Relaxed structures: P4/nmm Ba2OTe(001) on P41212 SiO2(001)

1 cell of Ba2OTe(001) on 1 of SiO2(001), with [010] along [100]; the film is strained by −1.8% and −1.8% in the plane and +0.9% along its normal. The learned potential PET-MAD placed the film on the substrate, for up to three pairs of terminations. DFT then relaxed up to 6 Å on each side of the interface, with the rest of the substrate held and the rest of the film rigid, and the same atoms of each slab alone.

The interface (8 Ba, 26 O, 11 Si and 4 Te atoms), relaxed in r2SCAN+rVV10:
49
Lattice="4.9536 0 0 0 4.9536 0 0 0 50.4" pbc="T T F"
O 4.165 1.311 7.312
Si 0.475 0.944 8.057
O 1.103 4.433 8.224
O 1.343 1.916 8.993
Si 1.529 3.457 9.443
O 3.064 3.668 9.88
O 0.587 3.775 10.722
Si 4 3.99 11.155
O 3.791 0.576 11.593
O 3.651 3.046 12.413
Si 3.441 1.513 12.863
O 1.908 1.302 13.313
O 4.385 1.174 14.127
Si 0.964 0.964 14.577
O 1.174 4.385 15.027
O 1.302 1.908 15.841
Si 1.513 3.441 16.291
O 3.046 3.651 16.741
O 0.569 3.779 17.555
Si 3.989 3.989 18.004
O 3.779 0.569 18.454
O 3.651 3.046 19.268
Si 3.441 1.513 19.718
O 1.902 1.314 20.16
O 4.381 1.159 20.981
Si 0.963 0.95 21.42
O 1.192 4.36 21.839
O 1.308 1.879 22.696
Si 1.556 3.42 23.098
O 3.089 3.576 23.56
O 0.629 3.794 24.387
Si 4.02 4.296 24.685
O 3.883 0.898 24.8
Ba 1.317 1.253 26.218
Te 3.692 3.59 27.076
O 1.264 1.2 28.774
Ba 3.733 1.148 29.735
Ba 1.242 3.655 29.746
O 3.715 3.619 30.65
Te 1.238 1.142 32.736
Ba 3.715 3.619 33.099
Ba 1.238 1.143 36.427
Te 3.715 3.619 36.79
O 1.238 1.143 38.876
Ba 3.709 1.144 39.783
Ba 1.236 3.619 39.776
O 3.722 3.624 40.709
Te 1.246 1.147 42.762
Ba 3.724 3.624 43.099

The strained slab of P4/nmm Ba2OTe(001) alone (8 Ba, 4 O and 4 Te atoms), relaxed in r2SCAN+rVV10:
16
Lattice="4.9536 0 0 0 4.9536 0 0 0 30.24" pbc="T T F"
Ba 1.243 1.133 6.783
Te 3.716 3.608 7.119
O 1.241 1.134 9.174
Ba 3.716 1.132 10.101
Ba 1.235 3.608 10.105
O 3.71 3.609 11.008
Te 1.234 1.132 13.095
Ba 3.711 3.608 13.458
Ba 1.233 1.132 16.785
Te 3.71 3.609 17.149
O 1.233 1.132 19.235
Ba 3.704 1.133 20.142
Ba 1.232 3.609 20.135
O 3.717 3.613 21.068
Te 1.241 1.136 23.121
Ba 3.72 3.613 23.458

The interface (8 Ba, 26 O, 11 Si and 4 Te atoms), relaxed in r2SCAN+rVV10:
49
Lattice="4.9536 0 0 0 4.9536 0 0 0 50.4" pbc="T T F"
O 3.043 1.301 7.106
Si 1.907 0.943 8.032
O 1.261 4.457 8.332
O 1.221 1.936 9.104
Si 1.504 3.454 9.579
O 3.039 3.633 10.051
O 0.56 3.786 10.839
Si 3.986 3.989 11.306
O 3.769 0.571 11.75
O 3.651 3.046 12.571
Si 3.441 1.513 13.021
O 1.908 1.302 13.471
O 4.385 1.174 14.285
Si 0.964 0.964 14.735
O 1.174 4.385 15.184
O 1.302 1.908 15.998
Si 1.513 3.441 16.448
O 3.046 3.651 16.898
O 0.569 3.779 17.712
Si 3.989 3.989 18.162
O 3.779 0.569 18.612
O 3.651 3.046 19.426
Si 3.441 1.513 19.876
O 1.904 1.279 20.308
O 4.385 1.195 21.145
Si 0.964 0.953 21.579
O 1.137 4.367 22.031
O 1.369 1.888 22.831
Si 1.52 3.432 23.28
O 3.005 3.77 23.8
O 0.547 3.648 24.573
Si 3.978 3.068 24.911
O 3.877 1.506 25.006
Ba 1.279 1.088 26.407
Te 3.652 3.733 27.301
O 1.223 1.154 28.973
Ba 3.692 1.21 29.941
Ba 1.201 3.655 29.951
O 3.674 3.694 30.855
Te 1.197 1.217 32.942
Ba 3.674 3.694 33.305
Ba 1.197 1.217 36.632
Te 3.674 3.694 36.995
O 1.197 1.218 39.082
Ba 3.668 1.219 39.988
Ba 1.196 3.694 39.982
O 3.681 3.699 40.915
Te 1.205 1.222 42.968
Ba 3.683 3.698 43.304
